Relaxed structures from a DFT study of anatase TiO2 with 1 Mg for Ti and 1 W for Ti in 8 formula units; lowest arrangement found, stress-free

They can include metastable forms, forms that only their symmetry keeps from distorting, and reference structures, such as a clean host or a free molecule. Many lattices were held, and may come from another functional. Learned potentials proposed many of the starting structures, and made any amorphous part.

A crystal, started in the anatase structure (MgTi6WO16), relaxed in PBEsol with the lattice free:
{"group": "P-42m", "cell": {"a": 5.345, "c": 9.691}, "sites": [["Mg", "1c", 0, 0, 0.5], ["O", "2g", 0, 0, 0.2837], ["O", "2h", 0.5, 0.5, 0.2933], ["O", "4m", 0, 0.5, 0.204], ["O", "4n", 0.2503, 0.2503, 0.9588], ["O", "4n", 0.2599, 0.2599, 0.5488], ["Ti", "2e", 0, 0.5, 0], ["Ti", "4n", 0.2418, 0.2418, 0.7556], ["W", "1b", 0.5, 0.5, 0.5]]}

A crystal, started in the anatase structure (MgTi6WO16), relaxed in r2SCAN+rVV10 with the lattice free:
{"group": "P-42m", "cell": {"a": 5.349, "c": 9.644}, "sites": [["Mg", "1c", 0, 0, 0.5], ["O", "2g", 0, 0, 0.2842], ["O", "2h", 0.5, 0.5, 0.2929], ["O", "4m", 0, 0.5, 0.2051], ["O", "4n", 0.2502, 0.2502, 0.959], ["O", "4n", 0.2596, 0.2596, 0.5471], ["Ti", "2e", 0, 0.5, 0], ["Ti", "4n", 0.2415, 0.2415, 0.7547], ["W", "1b", 0.5, 0.5, 0.5]]}

A crystal, started in the anatase structure (MgTi6WO16), relaxed in LDA with the lattice free:
{"group": "P-42m", "cell": {"a": 5.304, "c": 9.603}, "sites": [["Mg", "1c", 0, 0, 0.5], ["O", "2g", 0, 0, 0.2838], ["O", "2h", 0.5, 0.5, 0.2928], ["O", "4m", 0, 0.5, 0.2045], ["O", "4n", 0.2503, 0.2503, 0.9592], ["O", "4n", 0.259, 0.259, 0.5485], ["Ti", "2e", 0, 0.5, 0], ["Ti", "4n", 0.2418, 0.2418, 0.7555], ["W", "1b", 0.5, 0.5, 0.5]]}
